Relaxed structures from a DFT study of Nb on Hf's site beside a vacancy of S in free-standing monolayer 1T-HfS2

They can include metastable forms and reference structures, such as a clean host or a free molecule. Learned potentials proposed many of the starting structures, and made any amorphous part.

A slab (Hf35NbS71, charge -2, net moment 3 μB), relaxed in HSE06:
107
Lattice="21.8967 0 0 -10.9484 18.9631 0 0 0 19" pbc="T T F"
S 1.799 1.023 7.987
S 20.099 1.024 7.987
S 0 4.223 7.968
S 3.721 4.241 7.991
S 18.174 4.242 7.988
S 10.948 16.756 7.965
S 5.477 1.052 8.111
S 16.421 1.051 8.111
S 7.307 4.216 8.137
S 10.948 4.216 8.141
S 14.59 4.216 8.136
S -1.841 7.387 8.082
S 1.841 7.386 8.082
S 5.483 7.374 8.127
S 16.413 7.374 8.125
S -3.657 10.542 8.134
S 0 10.541 8.112
S 3.658 10.542 8.134
S 7.303 10.529 8.137
S 10.949 10.53 8.147
S 14.594 10.529 8.136
S -5.479 13.702 8.141
S -1.829 13.697 8.145
S 1.829 13.697 8.145
S 5.48 13.702 8.141
S 9.123 13.685 8.121
S 12.774 13.685 8.121
S -7.306 16.849 8.086
S -3.657 16.849 8.134
S 3.658 16.849 8.134
S 0 16.852 8.148
S 7.307 16.85 8.087
S 9.125 1.054 8.151
S 12.773 1.054 8.15
S 9.126 7.373 8.154
S 12.771 7.373 8.154
Hf 1.923 3.167 9.24
Hf 19.972 3.17 9.236
Nb 10.949 18.789 9.399
Hf 5.49 3.126 9.543
Hf 16.406 3.127 9.541
Hf -3.654 6.343 9.544
Hf 0 6.293 9.477
Hf 3.653 6.341 9.547
Hf -1.825 9.476 9.543
Hf 1.824 9.477 9.543
Hf 9.193 15.898 9.533
Hf 12.705 15.898 9.532
Hf -7.439 18.957 9.5
Hf 7.44 18.958 9.5
Hf 9.128 3.154 9.577
Hf 12.768 3.155 9.577
Hf 7.297 6.32 9.582
Hf 10.949 6.326 9.595
Hf 14.601 6.32 9.581
Hf 5.49 9.498 9.569
Hf 9.128 9.494 9.583
Hf 12.769 9.494 9.583
Hf 16.406 9.499 9.568
Hf -3.668 12.649 9.577
Hf 0 12.646 9.574
Hf 3.668 12.65 9.577
Hf 7.333 12.687 9.573
Hf 10.949 12.684 9.551
Hf 14.564 12.687 9.573
Hf -5.525 15.823 9.583
Hf -1.839 15.809 9.583
Hf 1.839 15.809 9.583
Hf 5.526 15.824 9.582
Hf -3.7 18.951 9.558
Hf 0 18.957 9.579
Hf 3.7 18.951 9.557
S 3.532 2.145 10.888
S 18.366 2.147 10.886
S -1.793 5.147 10.858
S 1.792 5.147 10.86
S 0 8.377 10.95
S 7.269 2.104 11.012
S 10.948 2.102 11.019
S 14.628 2.104 11.011
S 5.447 5.247 10.979
S 16.449 5.247 10.977
S 9.114 5.258 11.021
S 12.783 5.258 11.021
S -3.632 8.401 10.998
S 3.632 8.401 10.998
S 7.293 8.422 11.013
S 10.949 8.428 11.035
S 14.604 8.423 11.013
S -5.476 11.582 11.007
S -1.825 11.571 10.995
S 1.825 11.571 10.995
S 5.476 11.582 11.007
S 9.133 11.599 11.009
S 12.765 11.599 11.009
S 0 14.745 11.015
S -7.321 14.764 10.999
S -3.664 14.754 11.007
S 3.664 14.754 11.006
S 7.322 14.765 10.998
S 10.949 14.774 10.998
S -9.154 17.941 10.992
S -5.525 17.936 10.974
S -1.839 17.914 11.005
S 1.839 17.914 11.005
S 5.525 17.936 10.974
S 9.156 17.941 10.992

A slab (Hf35NbS71, charge +2, net moment 1 μB), relaxed in HSE06:
107
Lattice="21.8967 0 0 -10.9484 18.9631 0 0 0 19" pbc="T T F"
S 3.826 4.309 7.927
S 18.07 4.309 7.929
S 10.947 16.65 7.911
S -0.001 4.165 8.023
S 1.705 1.064 8.078
S 5.478 1.058 8.098
S 16.418 1.058 8.099
S 20.192 1.063 8.079
S -1.858 7.392 8.074
S 1.856 7.392 8.073
S 5.517 7.394 8.144
S 16.379 7.394 8.146
S -3.673 10.538 8.141
S -0.001 10.549 8.106
S 3.672 10.538 8.14
S -1.828 13.701 8.14
S 1.827 13.701 8.139
S -7.323 16.809 8.109
S 7.322 16.809 8.109
S -3.65 16.851 8.124
S 0 16.857 8.144
S 3.65 16.852 8.124
S 9.126 1.062 8.153
S 12.77 1.062 8.154
S 7.332 4.232 8.15
S 10.948 4.23 8.178
S 14.564 4.232 8.152
S 9.137 7.38 8.205
S 12.759 7.38 8.206
S 7.322 10.528 8.179
S 10.948 10.524 8.214
S 14.574 10.527 8.18
S -5.492 13.684 8.156
S 5.491 13.684 8.155
S 9.133 13.669 8.176
S 12.763 13.668 8.176
Nb 10.949 18.544 9.12
Hf 2.082 3.308 9.156
Hf 19.814 3.308 9.157
Hf 0 6.332 9.433
Hf -3.695 6.405 9.55
Hf 3.694 6.405 9.548
Hf -1.816 9.5 9.526
Hf 1.815 9.5 9.525
Hf -3.665 18.949 9.549
Hf 3.663 18.949 9.549
Hf -7.366 18.957 9.458
Hf 7.363 18.957 9.458
Hf 5.564 3.142 9.554
Hf 16.332 3.142 9.556
Hf 9.147 3.152 9.596
Hf 12.748 3.152 9.597
Hf 7.319 6.324 9.628
Hf 10.948 6.32 9.649
Hf 14.577 6.324 9.629
Hf -5.485 9.498 9.597
Hf 5.484 9.498 9.595
Hf -7.278 12.604 9.605
Hf 7.277 12.605 9.604
Hf -3.64 12.65 9.569
Hf 0 12.652 9.567
Hf 3.639 12.65 9.568
Hf -9.043 15.699 9.623
Hf 9.043 15.699 9.623
Hf -5.45 15.815 9.552
Hf -1.818 15.806 9.581
Hf 1.818 15.806 9.581
Hf 5.449 15.815 9.552
Hf -0.001 18.954 9.579
Hf 9.131 9.469 9.655
Hf 12.765 9.469 9.656
Hf 10.948 12.609 9.653
S 3.536 2.164 10.826
S 18.36 2.163 10.828
S -1.82 5.153 10.811
S 1.82 5.153 10.81
S -9.283 17.96 10.828
S 9.282 17.96 10.827
S 0 8.37 10.93
S -5.546 17.942 10.948
S 5.545 17.942 10.948
S 7.276 2.092 11.011
S 10.948 2.094 11.034
S 14.619 2.092 11.012
S 5.441 5.249 10.981
S 16.455 5.25 10.983
S -3.626 8.421 11
S 3.625 8.421 10.998
S -5.46 11.592 11.034
S -1.819 11.572 10.989
S 1.819 11.571 10.989
S 5.459 11.592 11.033
S 0 14.747 11.009
S -7.282 14.762 11.043
S -3.66 14.758 11.002
S 3.659 14.758 11.002
S 7.281 14.762 11.042
S 10.948 14.771 11.016
S -1.845 17.914 11
S 1.844 17.913 11.001
S 9.115 5.248 11.056
S 12.78 5.248 11.057
S 7.278 8.426 11.055
S 10.948 8.422 11.089
S 14.618 8.426 11.057
S 9.107 11.594 11.068
S 12.788 11.594 11.068

A slab (Hf35NbS71, charge +1, net moment 2 μB), relaxed in HSE06:
107
Lattice="21.8967 0 0 -10.9484 18.9631 0 0 0 19" pbc="T T F"
S 3.825 4.303 7.917
S 10.975 16.63 7.947
S -0.019 4.162 8.044
S 18.066 4.307 7.973
S 1.709 1.048 8.076
S 5.481 1.05 8.101
S 20.171 1.073 8.139
S 7.337 4.225 8.143
S -1.863 7.387 8.103
S 1.847 7.391 8.081
S 5.513 7.387 8.136
S -0.003 10.546 8.124
S 3.667 10.541 8.14
S 9.134 13.644 8.149
S -7.316 16.813 8.107
S -3.651 16.843 8.137
S 3.659 16.85 8.148
S 7.314 16.856 8.111
S 9.128 1.053 8.163
S 12.771 1.059 8.176
S 16.423 1.059 8.151
S 10.954 4.222 8.187
S 14.568 4.227 8.183
S 9.142 7.37 8.195
S 12.767 7.371 8.218
S 16.382 7.388 8.175
S -3.672 10.533 8.163
S 7.317 10.521 8.167
S 10.958 10.509 8.198
S 14.583 10.518 8.192
S 12.779 13.646 8.16
S -5.486 13.678 8.168
S -1.828 13.697 8.157
S 1.828 13.699 8.153
S 5.487 13.698 8.151
S 0.001 16.851 8.159
Hf 2.08 3.289 9.139
Hf 19.805 3.307 9.207
Nb 10.909 18.577 9.244
Hf 5.561 3.132 9.541
Hf 0.004 6.326 9.457
Hf 3.698 6.405 9.545
Hf -1.813 9.5 9.549
Hf 1.825 9.499 9.538
Hf 7.4 18.943 9.545
Hf -7.401 18.956 9.455
Hf 9.146 3.145 9.596
Hf 12.747 3.143 9.616
Hf 16.328 3.127 9.598
Hf 7.314 6.325 9.613
Hf -3.698 6.406 9.589
Hf 5.502 9.523 9.584
Hf 9.121 9.481 9.628
Hf 16.405 9.503 9.619
Hf 10.932 12.623 9.615
Hf 14.604 12.617 9.617
Hf -3.645 12.653 9.588
Hf 0.008 12.655 9.583
Hf 3.662 12.653 9.58
Hf 7.32 12.675 9.591
Hf 12.804 15.709 9.589
Hf -5.475 15.816 9.567
Hf -1.821 15.804 9.597
Hf 1.837 15.805 9.593
Hf 5.502 15.808 9.587
Hf 9.151 15.823 9.553
Hf -3.677 18.94 9.555
Hf 0.003 18.945 9.591
Hf 3.682 18.935 9.571
Hf 10.944 6.322 9.653
Hf 14.574 6.322 9.656
Hf 12.76 9.475 9.661
S 3.538 2.168 10.823
S 1.828 5.14 10.807
S -1.814 5.164 10.85
S 18.351 2.181 10.887
S 0.007 8.37 10.948
S -9.254 17.938 10.873
S 7.271 2.093 11.011
S 10.938 2.091 11.047
S 14.605 2.088 11.046
S 5.445 5.246 10.972
S 16.447 5.256 11.018
S -3.625 8.426 11.028
S 3.631 8.414 10.995
S 7.283 8.424 11.043
S -1.816 11.572 11.007
S 1.826 11.57 10.999
S 5.469 11.586 11.022
S 0.002 14.745 11.022
S -7.297 14.758 11.032
S -3.663 14.758 11.016
S 3.666 14.752 11.014
S 7.314 14.756 11.008
S 10.953 14.754 11.015
S -5.55 17.942 10.954
S -1.849 17.912 11.013
S 1.837 17.907 11.019
S 5.526 17.929 10.992
S 9.191 17.905 10.955
S 9.108 5.246 11.052
S 12.769 5.247 11.074
S 10.937 8.422 11.083
S 14.61 8.428 11.075
S -5.462 11.591 11.05
S 9.117 11.591 11.052
S 12.775 11.592 11.062

A slab (Hf35NbS71, net moment 3 μB), relaxed in HSE06:
107
Lattice="21.8967 0 0 -10.9484 18.9631 0 0 0 19" pbc="T T F"
S 10.948 16.606 7.932
S 3.827 4.295 7.957
S 18.072 4.295 7.958
S 16.427 1.049 8.149
S -0.001 4.16 8.056
S -1.853 7.387 8.103
S 1.852 7.387 8.102
S 0 10.546 8.137
S 9.119 13.642 8.14
S 12.777 13.643 8.142
S -7.307 16.855 8.119
S 7.307 16.855 8.116
S 1.704 1.046 8.151
S 5.469 1.049 8.152
S 20.193 1.046 8.15
S 9.125 1.051 8.178
S 12.771 1.051 8.177
S 7.33 4.221 8.168
S 10.948 4.218 8.184
S 14.566 4.221 8.165
S 5.509 7.385 8.156
S 9.133 7.368 8.197
S 12.762 7.369 8.196
S 16.388 7.385 8.157
S -3.666 10.541 8.159
S 3.665 10.54 8.158
S 7.309 10.521 8.174
S 10.948 10.508 8.181
S 14.587 10.522 8.176
S -5.483 13.697 8.169
S -1.829 13.698 8.17
S 1.828 13.698 8.168
S 5.482 13.697 8.166
S -3.66 16.844 8.162
S -0.001 16.848 8.172
S 3.658 16.843 8.159
Hf 2.085 3.278 9.186
Hf 19.813 3.278 9.188
Nb 10.948 18.544 9.352
Hf 0 6.314 9.472
Hf 7.436 18.936 9.548
Hf 5.561 3.12 9.58
Hf 9.146 3.142 9.606
Hf 12.75 3.142 9.605
Hf 16.335 3.121 9.577
Hf 7.317 6.327 9.63
Hf 10.948 6.33 9.642
Hf 14.578 6.327 9.628
Hf -3.7 6.405 9.574
Hf 3.699 6.405 9.573
Hf -1.822 9.499 9.556
Hf 1.821 9.499 9.555
Hf 5.507 9.528 9.6
Hf 9.129 9.496 9.627
Hf 12.765 9.496 9.627
Hf 16.389 9.528 9.602
Hf -3.666 12.658 9.601
Hf 0 12.659 9.598
Hf 3.665 12.657 9.598
Hf 7.331 12.687 9.604
Hf 10.947 12.66 9.587
Hf 14.564 12.688 9.607
Hf -5.521 15.815 9.606
Hf -1.838 15.806 9.61
Hf 1.838 15.805 9.608
Hf 5.521 15.815 9.602
Hf 9.177 15.833 9.551
Hf 12.718 15.833 9.553
Hf -7.437 18.935 9.551
Hf -3.693 18.932 9.575
Hf 0 18.941 9.598
Hf 3.693 18.932 9.572
S 1.822 5.15 10.839
S -1.822 5.15 10.84
S 3.547 2.185 10.883
S 18.348 2.184 10.882
S 7.287 2.094 11.04
S 14.61 2.093 11.036
S 5.452 5.255 11
S 16.444 5.255 10.998
S -3.63 8.418 11.016
S 0 8.37 10.959
S 3.63 8.418 11.015
S -5.469 11.585 11.04
S -1.821 11.57 11.015
S 1.822 11.57 11.015
S 5.469 11.585 11.037
S 9.127 11.592 11.045
S 12.767 11.592 11.046
S 0 14.745 11.035
S 10.947 14.745 11.024
S -7.315 14.755 11.025
S -3.664 14.754 11.032
S 3.664 14.753 11.03
S 7.314 14.754 11.023
S -9.179 17.894 11.006
S -5.528 17.934 11.004
S -1.841 17.911 11.029
S 1.841 17.91 11.027
S 5.527 17.933 11
S 9.177 17.893 11.004
S 10.948 2.094 11.051
S 9.119 5.25 11.057
S 12.776 5.25 11.056
S 7.29 8.428 11.053
S 10.947 8.426 11.068
S 14.605 8.428 11.052

A slab (Hf35NbS71, charge -1, net moment 2 μB), relaxed in HSE06:
107
Lattice="21.8967 0 0 -10.9484 18.9631 0 0 0 19" pbc="T T F"
S 3.826 4.292 7.938
S 18.072 4.293 7.938
S 10.949 16.609 7.924
S 1.707 1.045 8.144
S 5.472 1.044 8.148
S 16.424 1.045 8.147
S 20.19 1.045 8.146
S 0 4.153 8.052
S -1.851 7.389 8.085
S 1.851 7.39 8.085
S 5.511 7.387 8.141
S 16.386 7.388 8.142
S 0 10.545 8.123
S 9.121 13.643 8.137
S 12.777 13.643 8.137
S -7.304 16.854 8.115
S 7.305 16.854 8.115
S 9.127 1.05 8.184
S 12.769 1.051 8.185
S 7.335 4.222 8.161
S 10.949 4.217 8.172
S 14.56 4.222 8.161
S 9.135 7.37 8.188
S 12.762 7.37 8.187
S -3.665 10.543 8.151
S 3.665 10.543 8.15
S 7.311 10.52 8.163
S 10.949 10.51 8.178
S 14.587 10.521 8.163
S -5.482 13.698 8.165
S -1.829 13.698 8.168
S 1.829 13.698 8.167
S 5.482 13.698 8.165
S -3.657 16.846 8.163
S 0 16.849 8.179
S 3.658 16.846 8.162
Hf 2.091 3.279 9.184
Hf 19.806 3.279 9.185
Nb 10.947 18.545 9.351
Hf 0 6.311 9.46
Hf -1.824 9.488 9.544
Hf 1.825 9.488 9.545
Hf 9.179 15.834 9.548
Hf 12.718 15.833 9.548
Hf -7.433 18.94 9.548
Hf 7.433 18.941 9.548
Hf 5.566 3.128 9.572
Hf 16.33 3.128 9.57
Hf 9.149 3.151 9.612
Hf 12.748 3.151 9.613
Hf 7.32 6.325 9.619
Hf 10.948 6.325 9.638
Hf 14.577 6.325 9.62
Hf 3.701 6.399 9.557
Hf 18.195 6.399 9.559
Hf 5.506 9.517 9.591
Hf 9.133 9.486 9.622
Hf 12.763 9.486 9.621
Hf 16.391 9.517 9.593
Hf -3.665 12.651 9.596
Hf 0 12.65 9.593
Hf 3.666 12.652 9.595
Hf 7.332 12.677 9.6
Hf 10.948 12.655 9.583
Hf 14.565 12.677 9.6
Hf -5.521 15.813 9.604
Hf -1.837 15.805 9.613
Hf 1.838 15.805 9.612
Hf 5.522 15.814 9.604
Hf -3.69 18.94 9.582
Hf 0.001 18.948 9.61
Hf 3.691 18.94 9.582
S -1.821 5.151 10.832
S 1.822 5.151 10.831
S 3.552 2.182 10.879
S 18.343 2.182 10.879
S 0 8.365 10.948
S 7.283 2.096 11.05
S 14.614 2.097 11.05
S 5.454 5.255 10.993
S 16.442 5.255 10.993
S -3.631 8.411 11.016
S 3.631 8.411 11.015
S 7.29 8.425 11.046
S 14.606 8.425 11.046
S -5.47 11.581 11.033
S -1.823 11.563 11.009
S 1.823 11.563 11.009
S 5.47 11.58 11.032
S 9.127 11.59 11.043
S 12.77 11.59 11.043
S -3.666 14.749 11.031
S 0 14.738 11.04
S 3.666 14.749 11.03
S 10.949 14.74 11.02
S -7.316 14.751 11.024
S 7.317 14.75 11.024
S -9.176 17.893 11
S -5.531 17.932 11.004
S -1.842 17.908 11.037
S 1.842 17.908 11.036
S 5.53 17.932 11.005
S 9.175 17.894 11.001
S 10.948 2.09 11.059
S 9.117 5.252 11.061
S 12.779 5.252 11.062
S 10.948 8.423 11.076

A slab (Hf35NbS71, charge +2, net moment 1 μB), relaxed in rev-vdW-DF2:
107
Lattice="21.7761 0 0 -10.888 18.8586 0 0 0 19" pbc="T T F"
S 3.802 4.282 7.91
S 17.973 4.283 7.912
S 10.888 16.559 7.887
S 1.684 1.048 8.045
S 20.089 1.05 8.043
S -0.001 4.148 7.981
S 1.854 7.35 8.038
S -1.855 7.351 8.039
S 5.445 1.056 8.067
S 9.075 1.061 8.127
S 12.701 1.061 8.128
S 16.331 1.056 8.07
S 7.288 4.209 8.136
S 14.488 4.209 8.138
S 5.491 7.348 8.125
S 16.284 7.349 8.127
S -3.661 10.478 8.106
S 0 10.491 8.062
S 3.66 10.478 8.105
S -5.468 13.604 8.121
S -1.82 13.628 8.097
S 1.82 13.629 8.097
S 5.468 13.605 8.122
S -7.286 16.713 8.072
S 7.286 16.714 8.074
S -3.632 16.762 8.084
S 0 16.768 8.105
S 3.633 16.762 8.086
S 10.888 4.209 8.163
S 9.089 7.337 8.196
S 12.687 7.337 8.198
S 7.289 10.466 8.158
S 10.888 10.463 8.203
S 14.487 10.466 8.159
S 9.091 13.59 8.151
S 12.685 13.589 8.151
Nb 10.885 18.447 9.124
Hf 2.061 3.288 9.152
Hf 19.714 3.29 9.154
Hf 0 6.301 9.405
Hf -7.32 18.849 9.436
Hf 7.328 18.85 9.439
Hf -3.672 6.37 9.548
Hf 3.672 6.369 9.546
Hf -1.804 9.45 9.499
Hf 1.804 9.45 9.498
Hf -3.617 12.584 9.544
Hf 0 12.586 9.539
Hf 3.618 12.584 9.543
Hf -5.421 15.729 9.528
Hf 5.422 15.73 9.53
Hf -3.646 18.842 9.533
Hf 3.651 18.842 9.535
Hf 5.531 3.118 9.559
Hf 9.097 3.128 9.593
Hf 12.679 3.128 9.594
Hf 16.245 3.117 9.56
Hf 7.278 6.285 9.633
Hf 14.499 6.285 9.636
Hf -5.454 9.445 9.588
Hf 5.453 9.444 9.586
Hf -7.235 12.534 9.596
Hf 7.235 12.533 9.596
Hf -8.995 15.609 9.61
Hf 8.994 15.606 9.61
Hf -1.809 15.722 9.559
Hf 1.809 15.722 9.56
Hf 0.002 18.846 9.563
Hf 10.888 6.281 9.659
Hf 9.081 9.413 9.661
Hf 12.695 9.413 9.662
Hf 10.889 12.535 9.661
S 3.505 2.141 10.834
S 18.271 2.142 10.836
S -1.8 5.129 10.816
S 1.8 5.128 10.815
S -9.235 17.864 10.838
S 9.234 17.863 10.844
S 0 8.328 10.921
S -5.519 17.837 10.946
S 5.519 17.837 10.949
S 7.233 2.072 11.024
S 10.888 2.075 11.046
S 14.543 2.072 11.026
S 5.405 5.218 10.998
S 16.371 5.218 10.999
S -3.599 8.38 11.003
S 3.599 8.379 11.002
S -5.425 11.533 11.037
S -1.806 11.51 10.98
S 1.807 11.509 10.979
S 5.424 11.532 11.036
S -7.241 14.685 11.046
S -3.641 14.677 10.995
S 0 14.664 11
S 3.64 14.676 10.995
S 7.242 14.684 11.047
S 10.888 14.692 11.027
S -1.836 17.81 11
S 1.836 17.809 11.001
S 9.063 5.212 11.076
S 12.712 5.212 11.077
S 7.232 8.381 11.071
S 10.888 8.375 11.113
S 14.544 8.382 11.073
S 9.053 11.532 11.084
S 12.723 11.532 11.084

A slab (Hf35NbS71, charge +1, net moment 2 μB), relaxed in rev-vdW-DF2:
107
Lattice="21.7761 0 0 -10.888 18.8586 0 0 0 19" pbc="T T F"
S 3.794 4.275 7.906
S 17.974 4.278 7.942
S 10.907 16.557 7.91
S -0.014 4.144 8.001
S 1.845 7.354 8.048
S 1.683 1.029 8.057
S 5.445 1.049 8.072
S 9.075 1.051 8.132
S 12.702 1.055 8.142
S 16.338 1.051 8.107
S 20.083 1.05 8.104
S 7.288 4.203 8.125
S -1.856 7.349 8.064
S 5.484 7.345 8.116
S 16.291 7.346 8.142
S -3.657 10.478 8.125
S -0.001 10.491 8.085
S 3.653 10.485 8.109
S 7.281 10.466 8.141
S -5.464 13.603 8.132
S -1.82 13.626 8.117
S 1.821 13.627 8.116
S 5.463 13.619 8.123
S 9.088 13.572 8.121
S 12.698 13.583 8.137
S -7.286 16.717 8.077
S 7.277 16.744 8.075
S -3.634 16.756 8.1
S 0.001 16.762 8.123
S 3.641 16.758 8.112
S 10.891 4.201 8.16
S 14.492 4.204 8.152
S 9.09 7.331 8.175
S 12.693 7.331 8.192
S 10.895 10.456 8.176
S 14.496 10.464 8.161
Hf 2.056 3.277 9.15
Hf 19.708 3.287 9.196
Nb 10.857 18.456 9.216
Hf 0.004 6.298 9.429
Hf -7.339 18.848 9.445
Hf 5.525 3.116 9.548
Hf 3.678 6.379 9.543
Hf -1.801 9.453 9.522
Hf 1.816 9.452 9.519
Hf -5.448 15.732 9.54
Hf -3.654 18.838 9.54
Hf 7.345 18.829 9.514
Hf 9.093 3.127 9.586
Hf 12.677 3.124 9.6
Hf 16.244 3.107 9.585
Hf 7.271 6.292 9.611
Hf 10.882 6.288 9.648
Hf 14.495 6.284 9.642
Hf -3.676 6.372 9.575
Hf 9.069 9.429 9.624
Hf 5.474 9.477 9.577
Hf 16.315 9.451 9.601
Hf 14.526 12.547 9.603
Hf -3.623 12.589 9.566
Hf 0.009 12.59 9.561
Hf 3.641 12.587 9.566
Hf 7.274 12.601 9.587
Hf 10.873 12.55 9.618
Hf 12.732 15.613 9.6
Hf -1.813 15.72 9.578
Hf 1.827 15.721 9.576
Hf 5.467 15.724 9.566
Hf 9.07 15.686 9.561
Hf 0.004 18.839 9.574
Hf 3.662 18.833 9.551
Hf 12.688 9.421 9.652
S 3.509 2.144 10.837
S -1.797 5.137 10.847
S 1.807 5.119 10.818
S 18.259 2.154 10.88
S 0.003 8.328 10.941
S 9.176 17.831 10.933
S -9.218 17.855 10.873
S 7.23 2.076 11.023
S 10.88 2.077 11.049
S 14.531 2.072 11.046
S 5.411 5.22 10.988
S 16.361 5.224 11.019
S -3.603 8.383 11.024
S 3.604 8.375 11.005
S -5.432 11.533 11.048
S -1.807 11.511 11
S 1.811 11.511 10.997
S 5.433 11.528 11.033
S -7.258 14.682 11.045
S -3.647 14.679 11.01
S 0 14.666 11.018
S 3.645 14.675 11.016
S 7.265 14.68 11.035
S 10.883 14.672 11.036
S -5.522 17.837 10.959
S -1.84 17.812 11.013
S 1.83 17.809 11.018
S 5.502 17.83 10.99
S 9.057 5.214 11.062
S 12.702 5.215 11.077
S 7.24 8.382 11.056
S 10.877 8.377 11.094
S 14.533 8.383 11.076
S 9.061 11.53 11.065
S 12.707 11.53 11.07

A slab (Hf35NbS71, net moment 3 μB), relaxed in rev-vdW-DF2:
107
Lattice="21.7761 0 0 -10.888 18.8586 0 0 0 19" pbc="T T F"
S 3.792 4.268 7.935
S 17.984 4.268 7.934
S 10.888 16.543 7.923
S 0 4.141 8.017
S 1.686 1.031 8.098
S 5.437 1.044 8.103
S 9.073 1.046 8.141
S 12.703 1.046 8.141
S 16.339 1.044 8.103
S 20.089 1.031 8.098
S 7.283 4.198 8.138
S 14.493 4.197 8.138
S -1.846 7.348 8.067
S 1.847 7.348 8.068
S 5.479 7.34 8.128
S 16.297 7.34 8.127
S -3.65 10.482 8.122
S 0 10.487 8.097
S 3.65 10.482 8.122
S 7.275 10.463 8.141
S 14.501 10.462 8.141
S -5.459 13.616 8.128
S -1.82 13.622 8.126
S 1.821 13.623 8.127
S 5.459 13.617 8.129
S 9.077 13.57 8.105
S 12.699 13.57 8.104
S -7.273 16.742 8.073
S 7.273 16.743 8.074
S -3.641 16.752 8.117
S 0 16.756 8.13
S 3.641 16.752 8.118
S 10.888 4.195 8.154
S 9.084 7.326 8.171
S 12.692 7.327 8.171
S 10.888 10.453 8.155
Hf 2.061 3.266 9.188
Hf 19.714 3.266 9.188
Nb 10.888 18.45 9.29
Hf 0 6.288 9.45
Hf -1.812 9.451 9.535
Hf 1.812 9.45 9.535
Hf -7.369 18.826 9.506
Hf -3.67 18.829 9.55
Hf 7.368 18.826 9.507
Hf 5.525 3.104 9.57
Hf 9.094 3.123 9.588
Hf 12.681 3.123 9.589
Hf 16.25 3.104 9.57
Hf 7.276 6.293 9.62
Hf 10.888 6.295 9.635
Hf 14.5 6.293 9.619
Hf -3.679 6.378 9.565
Hf 3.679 6.378 9.565
Hf 9.081 9.441 9.617
Hf 12.695 9.441 9.617
Hf 5.478 9.479 9.586
Hf 16.298 9.479 9.586
Hf -3.644 12.589 9.577
Hf 0 12.591 9.572
Hf 3.644 12.589 9.577
Hf 7.286 12.605 9.589
Hf 10.888 12.578 9.588
Hf 14.491 12.605 9.588
Hf -5.482 15.725 9.572
Hf -1.828 15.718 9.584
Hf 1.827 15.718 9.585
Hf 5.482 15.725 9.573
Hf 9.09 15.689 9.555
Hf 12.687 15.689 9.555
Hf -0.001 18.834 9.577
Hf 3.669 18.829 9.55
S -1.806 5.125 10.845
S 1.805 5.125 10.845
S 3.519 2.151 10.878
S 18.257 2.151 10.878
S 7.241 2.075 11.038
S 10.888 2.078 11.049
S 14.535 2.075 11.038
S 5.419 5.223 11.005
S 16.357 5.223 11.004
S 0 8.328 10.955
S -3.606 8.377 11.02
S 3.606 8.378 11.02
S -5.437 11.526 11.04
S -1.811 11.511 11.008
S 1.811 11.511 11.008
S 5.437 11.526 11.041
S -7.267 14.675 11.036
S -3.646 14.675 11.024
S 0 14.665 11.026
S 3.646 14.675 11.025
S 7.268 14.675 11.037
S 10.888 14.665 11.034
S -9.17 17.822 10.96
S -5.506 17.832 10.991
S -1.834 17.81 11.022
S 1.834 17.81 11.022
S 5.506 17.832 10.992
S 9.171 17.822 10.96
S 9.068 5.216 11.061
S 12.708 5.216 11.061
S 7.248 8.384 11.058
S 10.888 8.379 11.077
S 14.528 8.384 11.057
S 9.072 11.53 11.054
S 12.704 11.531 11.054

A slab (Hf35NbS71, charge -1, net moment 4 μB), relaxed in rev-vdW-DF2:
107
Lattice="21.7761 0 0 -10.888 18.8586 0 0 0 19" pbc="T T F"
S 3.789 4.269 7.933
S 17.985 4.271 7.929
S 10.889 16.541 7.923
S 0.001 4.145 8.027
S 1.688 1.042 8.106
S 5.436 1.046 8.106
S 16.34 1.047 8.104
S 20.09 1.043 8.105
S 9.073 1.052 8.144
S 12.702 1.052 8.143
S 7.285 4.201 8.135
S 10.887 4.2 8.143
S 14.491 4.202 8.134
S 5.477 7.348 8.112
S 16.298 7.349 8.111
S -1.841 7.355 8.064
S 1.841 7.354 8.065
S -3.647 10.491 8.117
S 0 10.491 8.082
S 3.647 10.49 8.117
S 7.274 10.466 8.13
S 10.888 10.46 8.142
S 14.502 10.467 8.13
S -5.457 13.623 8.126
S -1.821 13.626 8.123
S 1.821 13.626 8.123
S 5.457 13.623 8.125
S 9.073 13.577 8.097
S 12.703 13.577 8.097
S -7.272 16.747 8.077
S 7.273 16.747 8.076
S -3.64 16.757 8.117
S 0 16.761 8.129
S 3.64 16.757 8.115
S 9.084 7.334 8.16
S 12.691 7.334 8.159
Hf 2.065 3.274 9.203
Hf 19.709 3.277 9.198
Nb 10.889 18.455 9.288
Hf 0 6.29 9.459
Hf -1.811 9.447 9.533
Hf 1.811 9.448 9.533
Hf -7.369 18.829 9.51
Hf 7.37 18.83 9.509
Hf 5.531 3.114 9.571
Hf 9.098 3.138 9.593
Hf 12.678 3.138 9.593
Hf 16.245 3.114 9.569
Hf 7.274 6.302 9.614
Hf 10.888 6.299 9.626
Hf 14.502 6.302 9.613
Hf -3.682 6.388 9.557
Hf 3.681 6.388 9.559
Hf 9.081 9.44 9.608
Hf 12.695 9.44 9.608
Hf -5.473 9.477 9.58
Hf 5.473 9.477 9.58
Hf -3.642 12.584 9.571
Hf 0 12.581 9.567
Hf 3.643 12.584 9.571
Hf 7.285 12.6 9.58
Hf 10.888 12.576 9.578
Hf 14.492 12.599 9.581
Hf -5.478 15.725 9.576
Hf -1.822 15.715 9.583
Hf 1.822 15.715 9.583
Hf 5.479 15.726 9.574
Hf 9.093 15.691 9.556
Hf 12.684 15.69 9.556
Hf -3.665 18.834 9.552
Hf 0 18.84 9.582
Hf 3.666 18.834 9.551
S 3.528 2.153 10.885
S 18.249 2.155 10.882
S -1.809 5.133 10.853
S 1.808 5.134 10.856
S 7.243 2.081 11.045
S 14.534 2.081 11.044
S 5.423 5.228 11.001
S 16.353 5.228 10.999
S 0 8.334 10.957
S -3.607 8.378 11.028
S 3.607 8.378 11.028
S -5.438 11.525 11.04
S -1.813 11.513 11.007
S 1.813 11.513 11.007
S 5.438 11.526 11.04
S 9.075 11.531 11.047
S 12.701 11.531 11.047
S -7.267 14.672 11.034
S -3.644 14.676 11.024
S 0 14.664 11.031
S 3.645 14.676 11.023
S 7.267 14.673 11.033
S 10.888 14.662 11.033
S -9.168 17.822 10.962
S -5.504 17.835 10.995
S -1.833 17.811 11.023
S 1.834 17.812 11.023
S 5.505 17.836 10.993
S 9.169 17.823 10.961
S 10.888 2.08 11.05
S 9.067 5.223 11.062
S 12.709 5.223 11.062
S 7.252 8.386 11.052
S 10.888 8.38 11.077
S 14.524 8.386 11.052
